Relaxed structures: amorphous Sb23Ge15Se40Te22

A learned potential made each cell by melting and quenching, and DFT then relaxed it at 0 K.

A cell of the glass, with its volume free (Ge15Sb22Se39Te21), relaxed in r2SCAN+rVV10:
97
Lattice="14.5566 0 0 0 14.5566 0 0 0 14.5566" pbc="T T T"
Se 2.515 7.107 0.206
Se 7.878 8.463 0.224
Ge 3.326 11.852 0.238
Se 4.834 10.029 0.325
Ge 9.546 10.313 0.799
Se 9.014 1.027 0.86
Te 0.771 11.086 0.937
Se 0.01 4.071 1.54
Se 11.836 12.549 1.527
Se 10.775 4.732 1.621
Se 3.909 13.701 1.626
Te 7.648 12.249 1.969
Sb 4.812 5.002 2.137
Se 7.275 4.135 2.314
Te 13.325 7.893 2.278
Ge 12.557 3.804 2.836
Se 0.739 0.395 3.029
Ge 1.222 2.712 3.061
Te 3.781 2.581 3.226
Sb 10.099 12.924 3.382
Se 11.677 1.664 3.488
Se 8.964 7.655 3.462
Sb 0.033 9.973 3.577
Te 6.452 10.711 3.939
Ge 7.537 5.823 3.971
Se 10.703 10.496 4.101
Se 2.207 8.608 4.169
Te 6.729 0.509 4.287
Se 5.263 6.446 4.269
Ge 13.537 0.627 4.569
Se 2.664 12.382 4.672
Se 12.986 4.981 4.873
Ge 0.374 3.624 5.166
Se 13.145 12.978 5.221
Ge 9.544 7.35 5.756
Ge 2.707 10.288 5.785
Sb 5.84 12.767 5.75
Se 2.192 4.89 5.957
Se 8.63 5.152 6.014
Sb 9.049 0.574 6.158
Se 11.796 7.875 6.231
Sb 5.747 2.774 6.39
Se 14.303 1.782 6.521
Sb 0.933 13.091 6.641
Sb 0.747 6.927 6.719
Sb 10.637 10.412 6.706
Te 5.037 9.685 6.771
Se 3.78 1.114 6.967
Se 8.506 8.962 7.167
Se 0.787 10.531 7.226
Te 8.4 12.612 7.24
Se 7.627 1.893 7.955
Te 11.283 3.036 8.247
Ge 10.998 0.319 8.306
Se 13.032 13.363 8.544
Se 5.152 4.333 8.587
Te 14.067 5.253 8.745
Te 2.686 7.533 8.665
Se 3.009 12.739 8.937
Sb 5.072 14.342 8.858
Sb 2.907 3.235 9.143
Sb 11.77 6.841 9.385
Sb 4.265 10.488 9.554
Se 13.293 8.879 9.815
Se 6.45 11.548 10.239
Te 14.488 1.679 10.417
Te 8.49 4.646 10.609
Se 3.899 1.297 10.701
Sb 0.756 7.188 10.693
Se 10.595 14.515 10.71
Ge 12.968 14.174 10.79
Te 8.983 8.393 10.943
Sb 10.918 3.122 10.999
Sb 11.079 10.716 11.454
Se 7.649 1.049 11.573
Sb 5.976 3.093 11.579
Te 2.709 4.609 11.714
Se 5.2 7.673 11.804
Te 12.171 5.565 11.973
Te 1.816 9.927 11.992
Sb 6.947 9.761 12.444
Te 13.334 12.459 12.664
Se 3.446 13.023 12.705
Sb 0.332 3.086 12.811
Te 9.022 11.968 13.137
Te 7.755 4.916 13.269
Ge 3.636 8.587 13.283
Ge 9.654 7.272 13.37
Te 11.763 9.228 13.713
Sb 7.087 0.079 13.882
Se 12.608 1.576 14.095
Ge 11.193 13.895 14.067
Ge 3.477 0.382 14.16
Se 5.21 2.071 14.159
Sb 10.415 2.976 14.193
Se 1.301 1.177 14.365
Sb 0.259 8.453 14.363

A cell of the glass, with its volume free (Ge15Sb24Se41Te23), relaxed in r2SCAN+rVV10:
103
Lattice="14.8864 0 0 0 14.8864 0 0 0 14.8864" pbc="T T T"
Sb 3.661 12.482 0.014
Te 12.871 10.088 0.07
Se 10.429 3.089 0.382
Se 5.755 10.906 0.533
Ge 7.294 12.768 0.6
Ge 6.549 7.097 0.765
Se 6.922 4.736 0.853
Te 0.273 6.739 1.01
Se 8.469 8.325 1.301
Se 1.94 10.765 1.28
Se 0.82 14.415 1.298
Sb 12.495 7.551 1.364
Sb 10.55 10.93 1.486
Te 4.444 1.628 1.609
Ge 13.35 14.534 1.722
Sb 9.332 4.924 1.89
Se 4.723 7.654 2.191
Sb 3.531 4.196 2.313
Sb 10.413 1.392 2.423
Ge 1.696 12.642 2.717
Se 7.662 13.493 2.815
Se 13.003 1.678 2.919
Se 4.079 12.917 3.023
Se 1.163 3.29 3.121
Te 12.059 12.729 3.085
Ge 0.003 5.326 3.196
Se 12.572 5.07 3.726
Sb 1.937 8.603 3.654
Sb 7.046 10.957 3.75
Se 9.194 3.2 3.836
Sb 4.587 0.368 4.139
Ge 6.043 8.115 4.199
Se 12.809 9.113 4.247
Se 2.061 0.61 4.58
Se 0.592 12.438 4.794
Se 9.414 10.939 4.901
Te 4.166 4.175 5.037
Te 6.566 5.56 5.07
Te 0.903 6.49 5.364
Te 9.562 6.778 5.448
Sb 0.142 9.987 5.415
Se 10.499 0.229 5.548
Te 3.92 9.063 5.577
Sb 12.751 6.897 5.657
Sb 13.049 14.634 6.088
Ge 6.272 11.828 6.197
Ge 9.039 9.146 6.441
Se 3.983 12.508 6.71
Ge 2.048 0.976 6.915
Se 0.514 2.778 7.065
Se 7.297 13.834 7.129
Te 12.087 12.163 7.156
Te 7.959 3.051 7.291
Ge 10.204 1.739 7.357
Se 11.939 3.36 7.462
Se 4.292 1.501 7.591
Te 6.781 9.689 7.69
Ge 5.101 14.178 7.97
Se 10.784 9.015 8.062
Te 1.008 13.895 8.191
Sb 9.44 5.239 8.338
Sb 5.094 6.255 8.285
Sb 13.554 1.426 8.449
Te 14.445 8.487 8.413
Te 3.603 10.208 8.928
Sb 13.914 11.291 9.089
Se 7.495 6.845 9.194
Se 10.41 0.416 9.327
Se 5.12 4.137 9.812
Te 12.996 6.576 9.931
Sb 9.798 10.485 9.951
Se 4.985 14.01 10.338
Te 3.873 7.848 10.371
Sb 8.301 1.516 10.478
Te 1.468 2.606 10.518
Se 9.251 3.983 10.921
Ge 4.683 11.657 10.857
Se 12.181 11.127 11.011
Sb 1.866 14.712 11.182
Se 6.875 11.128 11.438
Sb 6.833 4.939 11.609
Sb 0.886 5.985 11.567
Te 9.525 8.243 11.669
Se 12.415 2.761 11.795
Se 14.307 14.136 12.036
Sb 12.593 8.344 12.282
Se 6.055 2.54 12.55
Te 2.702 11.333 12.476
Se 9.393 0.568 12.615
Se 0.425 8.175 12.812
Ge 13.771 4.477 12.856
Ge 2.109 2.785 12.999
Ge 13.437 1.099 13.166
Se 3.026 0.7 13.494
Te 3.02 5.137 13.517
Se 5.752 7.702 13.48
Sb 7.583 9.581 13.545
Te 11.749 5.962 13.832
Se 6.17 14.183 14.007
Sb 7.659 1.528 14.319
Se 9.41 12.266 14.44
Se 11.992 14.732 14.63
Te 14.838 2.79 14.663

A cell of the glass, with its volume free (Ge15Sb22Se39Te21), relaxed in r2SCAN+rVV10:
97
Lattice="14.6216 0 0 0 14.6216 0 0 0 14.6216" pbc="T T T"
Se 11.824 7.569 0.051
Sb 7.247 3.241 0.362
Se 8.998 5.269 0.354
Ge 14.578 3.613 0.481
Se 13.601 10.537 0.645
Se 0.413 5.905 0.696
Se 11.72 13.884 0.876
Sb 5.977 7.396 1.145
Ge 10.708 3.928 1.337
Sb 10.12 11.813 1.419
Te 7.812 13.473 1.578
Sb 5.49 11.8 1.762
Sb 13.905 12.763 1.961
Se 14.368 2.006 2.231
Se 8.087 8.6 2.17
Sb 11.99 9.153 2.168
Se 3.465 3.486 2.266
Se 9.607 2.137 2.479
Te 3.99 8.498 2.807
Se 6.421 5.242 3.035
Ge 1.869 2.022 3.243
Te 11.973 5.062 3.287
Se 2.568 14.397 3.447
Te 14.238 7.968 3.458
Sb 6.338 9.894 3.782
Se 12.527 11.775 3.978
Sb 8.591 6.193 4.216
Ge 10.605 3.152 4.44
Se 1.799 11.044 4.584
Sb 4.198 4.436 4.659
Ge 14.2 10.211 4.71
Te 5.738 2.084 4.926
Se 9.071 11.012 5.089
Te 5.293 12.555 5.263
Se 8.829 14.617 5.261
Se 12.157 1.621 5.372
Te 1.666 2.823 5.692
Sb 3.315 0.411 5.912
Se 9.022 4.123 5.893
Se 11.061 7.869 5.986
Se 7.264 7.579 6.062
Ge 7.724 12.713 6.185
Ge 9.065 9.076 6.516
Ge 10.668 0.391 6.777
Ge 1.398 11.305 6.935
Se 13.911 10.169 7.062
Se 11.786 12.917 7.179
Se 12.797 5.029 7.463
Se 2.133 5.968 7.465
Se 5.581 5.01 7.643
Se 1.564 13.523 7.641
Sb 6.108 2.528 7.769
Ge 11.212 6.72 8.127
Se 2.84 9.939 8.197
Se 6.183 9.808 8.421
Sb 4.549 11.858 8.452
Se 7.875 13.205 8.495
Te 9.829 2.029 8.609
Se 3.655 2.028 8.686
Ge 0.113 5.69 8.691
Se 9.835 9.716 8.654
Se 13.791 1.117 8.947
Te 8.918 5.774 8.906
Ge 12.858 13.588 9.17
Sb 3.32 4.622 9.329
Se 14.582 7.843 9.714
Sb 7.934 10.953 9.871
Se 0.681 4.024 10.221
Ge 12.293 7.611 10.182
Te 14.51 11.937 10.41
Sb 11.897 1.902 10.568
Se 6.552 0.79 10.73
Te 10.907 13.805 11.028
Se 11.813 9.648 11.327
Se 4.848 7.947 11.37
Te 4.462 12.248 11.365
Sb 1.598 13.968 11.648
Sb 9.267 5.415 11.69
Sb 2.479 6.875 11.718
Te 12.085 5.567 11.758
Sb 4.641 1.94 11.965
Se 8.51 7.857 12.438
Ge 4.099 9.909 12.49
Se 14.066 0.611 12.673
Te 5.785 4.484 12.799
Sb 12.991 12.873 12.953
Sb 7.34 14.152 12.983
Te 1.667 9.314 13.1
Ge 10.497 8.891 13.195
Te 9.086 1.737 13.408
Te 1.915 2.94 13.549
Se 9.756 11.147 13.571
Te 1.629 12.568 14.042
Te 12.238 2.965 14.113
Te 6.111 10.074 14.188
Sb 2.931 5.529 14.269
Te 5.151 0.56 14.407

A cell of the glass, with its volume free (Ge15Sb24Se41Te23), relaxed in r2SCAN+rVV10:
103
Lattice="14.8461 0 0 0 14.8461 0 0 0 14.8461" pbc="T T T"
Sb 0.781 1.645 0.156
Ge 7.951 13.599 0.341
Te 11.564 5.259 0.553
Se 10.233 8.555 0.742
Ge 3.917 7.511 0.774
Ge 9.004 2.419 0.95
Sb 14.347 5.709 0.903
Se 0.988 11.686 1.12
Ge 13.486 12.089 1.076
Se 5.539 13.147 1.083
Sb 4.72 0.785 1.24
Te 11.639 2.595 1.267
Se 7.915 4.432 1.616
Se 13.2 14.399 1.69
Se 9.368 12.083 1.759
Te 6.008 7.243 2.266
Se 2.191 7.225 2.425
Te 8.12 0.499 2.516
Se 14.729 3.953 2.798
Se 12.783 10.69 2.846
Te 2.538 0.118 2.938
Te 4.359 3.771 3.091
Se 4.408 10.626 3.093
Sb 0.45 10.786 3.54
Sb 7.597 10.078 3.707
Sb 7.098 3.417 3.898
Ge 13.229 14.016 4.031
Se 13.624 7.451 4.118
Sb 3.94 6.457 4.234
Te 10.756 4.469 4.308
Sb 4.873 12.937 4.322
Se 9.977 9.062 4.381
Sb 10.375 1.168 4.531
Se 11.059 13.415 4.703
Se 13.368 1.454 4.89
Se 0.337 13.032 4.907
Sb 13.639 4.982 4.952
Sb 3.09 1.958 5.085
Te 7.633 12.543 5.109
Se 7.087 5.672 5.233
Sb 3.893 9.605 5.436
Te 5.521 0.79 5.891
Se 1.72 5.165 6.025
Te 6.556 8.932 6.093
Sb 9.53 6.104 6.198
Ge 13.745 8.291 6.35
Se 3.447 11.985 6.387
Sb 10.363 10.516 6.476
Se 13.035 10.527 6.5
Te 9.219 1 7.124
Ge 13.734 0.788 7.171
Se 1.017 8.761 7.332
Se 1.203 0.446 7.443
Sb 7.021 2.792 7.528
Se 12.266 13.878 7.787
Ge 1.965 6.625 7.857
Te 12.529 6.566 7.856
Se 3.744 3.28 8.304
Te 4.47 7.132 8.257
Ge 10.816 8.572 8.309
Se 12.967 2.693 8.392
Ge 1.28 2.821 8.377
Te 9.413 4.681 8.754
Te 6.118 11.631 8.836
Te 8.743 7.388 9.54
Te 8.689 10.895 9.492
Se 3.748 14.404 9.675
Se 6.993 1.559 9.806
Se 1.08 5.759 9.933
Ge 12.768 14.07 10.124
Se 11.752 9.853 10.158
Te 2.515 9.886 10.347
Sb 4.461 2.039 10.421
Te 14.781 12.461 10.402
Ge 13.419 1.595 10.482
Sb 14.41 7.85 10.64
Ge 5.893 13.661 10.81
Se 0.998 1.897 10.865
Se 5.711 4.905 10.929
Ge 4.97 10.5 10.957
Sb 4.028 6.961 11.083
Te 10.42 13.785 11.149
Se 6.14 8.53 11.576
Se 12.537 6.318 11.677
Sb 10.641 8.093 11.796
Sb 1.693 14.249 11.773
Se 11.999 2.758 11.944
Se 4.925 12.125 12.619
Se 8.77 10.656 13.002
Sb 1.794 10.319 13.111
Se 0.281 8.214 13.169
Sb 11.144 0.707 13.291
Te 8.512 1.932 13.291
Te 8.451 6.165 13.445
Sb 6.092 4.551 13.48
Se 14.412 14.737 13.462
Te 0.456 4.104 13.641
Se 12.332 11.642 13.905
Se 3.212 1.337 13.979
Se 3.769 5.66 14.103
Se 3.919 9.603 14.51
Sb 7.792 8.681 14.556
Ge 10.271 10.824 14.844

A cell of the glass, with its volume free (Ge15Sb22Se39Te21), relaxed in r2SCAN+rVV10:
97
Lattice="14.513 0 0 0 14.513 0 0 0 14.513" pbc="T T T"
Sb 8.15 10.119 0.178
Se 13.411 0.826 0.333
Ge 3.332 1.535 0.35
Sb 11.403 13.604 0.255
Se 9.73 1.207 0.378
Se 13.757 11.463 0.359
Se 8.158 12.666 0.745
Ge 11.703 2.412 0.774
Sb 5.437 13.03 0.775
Se 0.336 5.093 0.853
Se 6.251 5.46 0.86
Sb 11.949 9.432 0.879
Te 2.386 13.749 1.212
Te 10.306 6.626 1.671
Se 3.405 3.108 2.136
Sb 6.037 3.191 2.117
Ge 2.505 9.685 2.084
Te 5.204 10.437 2.229
Sb 0.236 2.699 2.817
Ge 1.185 6.17 2.772
Te 3.535 7.232 2.788
Se 14.245 8.067 2.916
Se 12.042 3.152 3.075
Se 5.417 14.297 3.082
Sb 8.032 7.269 3.172
Sb 8.367 14.217 3.255
Te 11.275 13.329 3.457
Te 10.435 8.586 4.022
Te 1.761 11.257 4.404
Se 0.672 4.611 4.541
Ge 5.029 12.08 4.504
Se 8.36 5.135 4.624
Te 0.453 0.518 4.732
Te 4.489 4.479 4.881
Te 7.817 11.955 4.931
Sb 11.37 1.177 4.966
Se 8.801 1.527 5.18
Sb 13.588 7.936 5.414
Te 13.382 10.754 5.455
Te 4.73 1.917 5.927
Sb 6.532 5.915 6.299
Se 4.894 9.434 6.348
Ge 2.514 9.716 6.293
Se 1.509 7.576 6.477
Sb 1.922 2.073 6.574
Te 10.693 10.307 6.59
Sb 7.381 13.422 7.424
Se 10.24 6.532 7.506
Se 4.813 13.139 7.524
Se 10.907 2.785 7.981
Se 13.873 5.102 7.966
Sb 13.544 2.306 8.107
Se 7.271 4.18 8.077
Se 1.883 0.144 8.335
Se 1.854 10.909 8.267
Se 3.244 4.672 8.404
Sb 11.783 8.445 8.418
Se 7.709 10.961 8.443
Te 13.312 13.685 8.357
Te 10.608 13.106 8.47
Ge 11.656 4.943 8.607
Sb 5.019 10.742 8.638
Ge 5.288 3.875 9.369
Sb 0.845 8.808 9.495
Se 6.592 7.939 9.566
Se 5.422 1.579 9.813
Se 3.354 8.225 10.007
Sb 8.959 6.571 10.357
Sb 9.946 0.58 10.483
Sb 2.884 1.428 10.496
Ge 3.02 5.895 10.472
Se 10.389 8.813 10.539
Ge 8.717 11.566 10.802
Te 13.865 2.342 10.869
Se 11.513 5.381 10.954
Se 14.107 10.683 10.993
Se 7.729 13.854 10.965
Ge 13.852 14.136 11.051
Se 5.006 4.974 11.517
Se 3.633 13.668 11.601
Te 0.879 5.863 11.833
Se 11.571 13.503 11.918
Ge 10.835 3.144 11.992
Sb 5.859 7.914 12.017
Te 8.129 3.498 12.099
Te 6.467 10.758 12.444
Se 8.308 7.298 12.951
Sb 1.603 12.915 13.054
Ge 0.048 9.921 13.198
Se 1.779 2.424 13.349
Te 2.659 10.24 13.351
Se 10.429 10.484 13.532
Se 13.423 7.95 13.783
Ge 2.409 4.839 13.949
Se 11.82 4.346 13.997
Te 5.818 1.511 14.127
Ge 8.493 5.085 14.271

A cell of the glass, with its volume free (Ge15Sb24Se41Te23), relaxed in r2SCAN+rVV10:
103
Lattice="14.9915 0 0 0 14.9915 0 0 0 14.9915" pbc="T T T"
Te 10.275 9.234 0.221
Sb 3.289 8.296 0.256
Sb 6.388 2.958 0.774
Sb 10.891 12.916 1.133
Te 9.197 2.853 1.219
Se 2.94 2.346 1.485
Ge 13.634 6.211 1.516
Ge 0.687 3.148 1.601
Sb 8.902 7.333 1.895
Te 6.467 8.734 1.933
Te 8.184 13.862 1.862
Se 0.873 5.519 1.952
Se 13.355 8.499 2.108
Se 3.26 11.334 2.06
Se 11.866 0.149 2.166
Se 0.163 13.649 2.158
Se 5.401 5.029 3.033
Sb 4.754 13.281 3.002
Se 12.01 5.314 3.061
Ge 8.872 1.152 3.367
Se 6.321 1.534 3.39
Se 14.46 2.252 3.412
Se 11.924 11.67 3.434
Ge 1.571 12.238 3.481
Ge 13.17 13.651 3.481
Ge 5.417 7.272 3.876
Ge 12.008 7.594 3.894
Se 3.094 7.72 3.936
Se 9.822 8.549 3.999
Se 6.127 11.571 4.386
Sb 8.48 12.563 4.476
Ge 6.462 3.601 4.624
Se 2.861 13.782 4.737
Te 0.511 10.409 4.94
Te 8.929 4.284 4.978
Sb 14.531 4.196 5.152
Sb 3.274 9.875 5.381
Se 13.802 14.302 5.699
Se 12.329 3.271 6.244
Te 6.484 7.824 6.203
Te 8.106 14.815 6.177
Te 12.808 7.936 6.317
Se 1.054 2.507 6.57
Se 3.453 5.047 6.553
Sb 11.381 13.683 6.598
Te 4.112 1.071 6.832
Ge 5.208 3.461 6.768
Se 8.931 10.533 6.929
Sb 10.009 7.915 7.206
Sb 9.001 3.393 7.691
Ge 4.441 6.97 7.66
Se 2.829 8.761 7.695
Se 5.309 12.107 7.708
Sb 13.433 1.555 7.823
Se 12.416 11.787 8.046
Se 0.659 5.943 8.056
Sb 6.109 14.491 8.21
Se 11.074 0.55 8.424
Se 1.572 12.427 8.356
Se 6.601 4.085 8.568
Ge 1.023 3.728 8.663
Se 10.225 5.437 8.707
Ge 10.289 10.951 8.779
Ge 13.313 5.765 9.034
Te 14.77 9.036 9.348
Sb 2.04 0.378 9.43
Se 10.71 8.775 9.576
Sb 3.66 11.782 9.729
Se 13.913 3.291 9.874
Se 2.702 2.946 10.143
Sb 4.706 6.252 10.264
Sb 14.732 11.703 10.314
Se 9.259 12.367 10.373
Te 6.901 8.006 10.468
Te 8.004 0.933 10.622
Se 4.01 14.293 10.718
Ge 8.758 5.364 10.933
Se 2.787 7.843 10.866
Sb 11.547 13.39 11.165
Te 13.852 7.374 11.349
Te 14.978 0.093 11.621
Sb 5.686 2.014 11.79
Te 10.887 3.553 12.016
Se 1.592 11.298 12.126
Se 9.836 7.093 12.342
Sb 1.57 6.352 12.62
Te 12.458 11.006 12.551
Te 6.877 4.246 13.098
Sb 9.008 1.753 13.215
Ge 0.817 13.224 13.266
Sb 6.559 8.16 13.379
Se 4.594 9.844 13.534
Te 11.131 14.788 13.591
Sb 2.453 1.547 14.025
Sb 10.593 5.42 14.129
Te 8.093 10.46 14.073
Te 5.988 0.541 14.243
Se 3.965 6.089 14.173
Se 0.897 8.315 14.164
Se 13.211 5.635 14.26
Te 14.719 2.168 14.401
Se 2.574 13.98 14.623
Te 13.851 12.128 14.74
